Relaxed structures from a DFT study of NH3 adsorbed on Mo(111)

They can include metastable forms and reference structures, such as a clean host or a free molecule. Learned potentials proposed many of the starting structures, and made any amorphous part.

A slab (H3Mo84N), relaxed in rev-vdW-DF2 with the first 42 atoms held:
88
Lattice="11.7814 0 0 -5.8907 10.203 0 0 0 25" pbc="T T F"
Mo 9.257 0.486 6
Mo 1.683 1.943 6
Mo 5.891 3.401 6
Mo -1.683 4.859 6
Mo 2.525 6.316 6
Mo 6.732 7.774 6
Mo -0.841 9.231 6
Mo 6.732 0.972 6.909
Mo -0.841 2.429 6.909
Mo 3.366 3.887 6.909
Mo 7.574 5.344 6.909
Mo 0 6.802 6.909
Mo 4.208 8.26 6.909
Mo -3.366 9.717 6.909
Mo 0 0 7.818
Mo 4.208 1.458 7.818
Mo 8.415 2.915 7.818
Mo 0.842 4.373 7.818
Mo 5.049 5.83 7.818
Mo -2.525 7.288 7.818
Mo 1.683 8.745 7.818
Mo 9.257 0.486 8.727
Mo 1.683 1.943 8.727
Mo 5.891 3.401 8.727
Mo -1.683 4.859 8.727
Mo 2.525 6.316 8.727
Mo 6.732 7.774 8.727
Mo -0.841 9.231 8.727
Mo 6.732 0.972 9.636
Mo -0.841 2.429 9.636
Mo 3.366 3.887 9.636
Mo 7.574 5.344 9.636
Mo 0 6.802 9.636
Mo 4.208 8.26 9.636
Mo -3.366 9.717 9.636
Mo 0 0 10.545
Mo 4.208 1.458 10.545
Mo 8.415 2.915 10.545
Mo 0.842 4.373 10.545
Mo 5.049 5.83 10.545
Mo -2.525 7.288 10.545
Mo 1.683 8.745 10.545
Mo 9.258 0.487 11.466
Mo 1.686 1.939 11.463
Mo 5.891 3.401 11.466
Mo -1.688 4.861 11.462
Mo 2.529 6.321 11.462
Mo 6.733 7.774 11.466
Mo -0.842 9.232 11.467
Mo 6.731 0.967 12.403
Mo -0.84 2.428 12.4
Mo 3.36 3.883 12.398
Mo 7.571 5.341 12.403
Mo -0.001 6.797 12.395
Mo 4.206 8.256 12.402
Mo -3.368 9.713 12.405
Mo 0.837 4.376 13.234
Mo 11.774 0.002 13.288
Mo 4.202 1.46 13.287
Mo 8.414 2.915 13.287
Mo 5.044 5.827 13.288
Mo -2.525 7.287 13.291
Mo 1.673 8.742 13.287
Mo 9.246 0.483 14.3
Mo 1.67 1.954 14.293
Mo 5.886 3.401 14.303
Mo -1.672 4.858 14.292
Mo 2.506 6.305 14.29
Mo 6.726 7.773 14.303
Mo -0.855 9.235 14.306
Mo 6.728 0.968 15.023
Mo -0.838 2.44 15.027
Mo 3.342 3.89 15.025
Mo 7.577 5.341 15.022
Mo 0.002 6.779 15.028
Mo 4.194 8.248 15.018
Mo -3.378 9.725 15.029
Mo 4.203 1.461 15.735
Mo 8.413 2.91 15.735
Mo 5.039 5.823 15.736
Mo -2.534 7.286 15.739
Mo 1.67 8.739 15.737
Mo 5.871 10.197 15.734
Mo 0.83 4.395 15.806
H 1.348 2.722 17.919
N 1.004 3.689 17.982
H 0.105 3.679 18.474
H 1.677 4.236 18.529

A slab (H3Mo84N), relaxed in rev-vdW-DF2 with the first 42 atoms held:
88
Lattice="11.7814 0 0 -5.8907 10.203 0 0 0 25" pbc="T T F"
Mo 9.257 0.486 6
Mo 1.683 1.943 6
Mo 5.891 3.401 6
Mo -1.683 4.859 6
Mo 2.525 6.316 6
Mo 6.732 7.774 6
Mo -0.841 9.231 6
Mo 6.732 0.972 6.909
Mo -0.841 2.429 6.909
Mo 3.366 3.887 6.909
Mo 7.574 5.344 6.909
Mo 0 6.802 6.909
Mo 4.208 8.26 6.909
Mo -3.366 9.717 6.909
Mo 0 0 7.818
Mo 4.208 1.458 7.818
Mo 8.415 2.915 7.818
Mo 0.842 4.373 7.818
Mo 5.049 5.83 7.818
Mo -2.525 7.288 7.818
Mo 1.683 8.745 7.818
Mo 9.257 0.486 8.727
Mo 1.683 1.943 8.727
Mo 5.891 3.401 8.727
Mo -1.683 4.859 8.727
Mo 2.525 6.316 8.727
Mo 6.732 7.774 8.727
Mo -0.841 9.231 8.727
Mo 6.732 0.972 9.636
Mo -0.841 2.429 9.636
Mo 3.366 3.887 9.636
Mo 7.574 5.344 9.636
Mo 0 6.802 9.636
Mo 4.208 8.26 9.636
Mo -3.366 9.717 9.636
Mo 0 0 10.545
Mo 4.208 1.458 10.545
Mo 8.415 2.915 10.545
Mo 0.842 4.373 10.545
Mo 5.049 5.83 10.545
Mo -2.525 7.288 10.545
Mo 1.683 8.745 10.545
Mo 9.262 0.49 11.462
Mo 1.683 1.944 11.466
Mo 5.891 3.402 11.467
Mo -1.682 4.86 11.466
Mo 2.528 6.312 11.463
Mo 6.732 7.775 11.467
Mo -0.846 9.232 11.462
Mo 6.732 0.963 12.398
Mo -0.841 2.425 12.403
Mo 3.364 3.882 12.403
Mo 7.572 5.339 12.403
Mo 0.001 6.8 12.399
Mo 4.205 8.255 12.395
Mo -3.367 9.713 12.404
Mo 1.682 8.744 13.234
Mo 4.207 1.456 13.289
Mo 8.408 2.91 13.287
Mo 0.836 4.375 13.288
Mo 5.044 5.834 13.288
Mo -2.525 7.286 13.288
Mo 5.886 10.199 13.29
Mo 9.245 0.468 14.291
Mo 1.678 1.939 14.304
Mo 5.883 3.401 14.303
Mo -1.692 4.853 14.302
Mo 2.516 6.331 14.295
Mo 6.733 7.773 14.307
Mo -0.835 9.227 14.291
Mo 6.735 0.95 15.025
Mo -0.853 2.42 15.02
Mo 3.355 3.894 15.02
Mo 7.566 5.338 15.023
Mo 0.006 6.81 15.027
Mo 4.181 8.261 15.029
Mo -3.36 9.713 15.029
Mo 4.202 1.461 15.735
Mo 8.401 2.903 15.735
Mo 0.828 4.372 15.735
Mo 5.042 5.83 15.737
Mo -2.53 7.275 15.735
Mo 5.884 10.198 15.738
Mo 1.701 8.739 15.806
H -0.042 9.007 17.911
N 0.968 8.827 17.977
H 1.104 7.946 18.482
H 1.396 9.587 18.515

A slab (H3Mo84N), relaxed in rev-vdW-DF2 with the first 42 atoms held:
88
Lattice="11.7814 0 0 -5.8907 10.203 0 0 0 25" pbc="T T F"
Mo 9.257 0.486 6
Mo 1.683 1.943 6
Mo 5.891 3.401 6
Mo -1.683 4.859 6
Mo 2.525 6.316 6
Mo 6.732 7.774 6
Mo -0.841 9.231 6
Mo 6.732 0.972 6.909
Mo -0.841 2.429 6.909
Mo 3.366 3.887 6.909
Mo 7.574 5.344 6.909
Mo 0 6.802 6.909
Mo 4.208 8.26 6.909
Mo -3.366 9.717 6.909
Mo 0 0 7.818
Mo 4.208 1.458 7.818
Mo 8.415 2.915 7.818
Mo 0.842 4.373 7.818
Mo 5.049 5.83 7.818
Mo -2.525 7.288 7.818
Mo 1.683 8.745 7.818
Mo 9.257 0.486 8.727
Mo 1.683 1.943 8.727
Mo 5.891 3.401 8.727
Mo -1.683 4.859 8.727
Mo 2.525 6.316 8.727
Mo 6.732 7.774 8.727
Mo -0.841 9.231 8.727
Mo 6.732 0.972 9.636
Mo -0.841 2.429 9.636
Mo 3.366 3.887 9.636
Mo 7.574 5.344 9.636
Mo 0 6.802 9.636
Mo 4.208 8.26 9.636
Mo -3.366 9.717 9.636
Mo 0 0 10.545
Mo 4.208 1.458 10.545
Mo 8.415 2.915 10.545
Mo 0.842 4.373 10.545
Mo 5.049 5.83 10.545
Mo -2.525 7.288 10.545
Mo 1.683 8.745 10.545
Mo 9.257 0.486 11.466
Mo 1.683 1.944 11.467
Mo 5.891 3.402 11.466
Mo -1.68 4.854 11.463
Mo 2.525 6.318 11.467
Mo 6.728 7.775 11.462
Mo -0.836 9.236 11.462
Mo 6.732 0.968 12.403
Mo -0.843 2.424 12.403
Mo 3.365 3.881 12.403
Mo 7.575 5.342 12.399
Mo -0.002 6.798 12.395
Mo 4.207 8.255 12.404
Mo -3.366 9.709 12.398
Mo -2.525 7.286 13.234
Mo 4.201 1.453 13.287
Mo 8.409 2.917 13.287
Mo 0.837 4.377 13.288
Mo 5.048 5.828 13.288
Mo 1.679 8.741 13.29
Mo 5.89 10.201 13.288
Mo 9.252 0.482 14.303
Mo 1.675 1.943 14.303
Mo 5.882 3.396 14.302
Mo -1.692 4.873 14.295
Mo 2.525 6.316 14.307
Mo 6.739 7.769 14.291
Mo -0.854 9.213 14.291
Mo 6.721 0.963 15.02
Mo -0.852 2.436 15.02
Mo 3.358 3.881 15.023
Mo 7.58 5.353 15.027
Mo -0.027 6.804 15.029
Mo 4.214 8.255 15.029
Mo -3.363 9.696 15.025
Mo 11.776 0.003 15.734
Mo 4.193 1.446 15.735
Mo 8.402 2.914 15.735
Mo 0.834 4.372 15.737
Mo 5.044 5.818 15.735
Mo 1.676 8.74 15.738
Mo -2.507 7.28 15.806
H -4.244 7.58 17.91
N -3.238 7.383 17.977
H -3.115 6.5 18.483
H -2.796 8.137 18.513
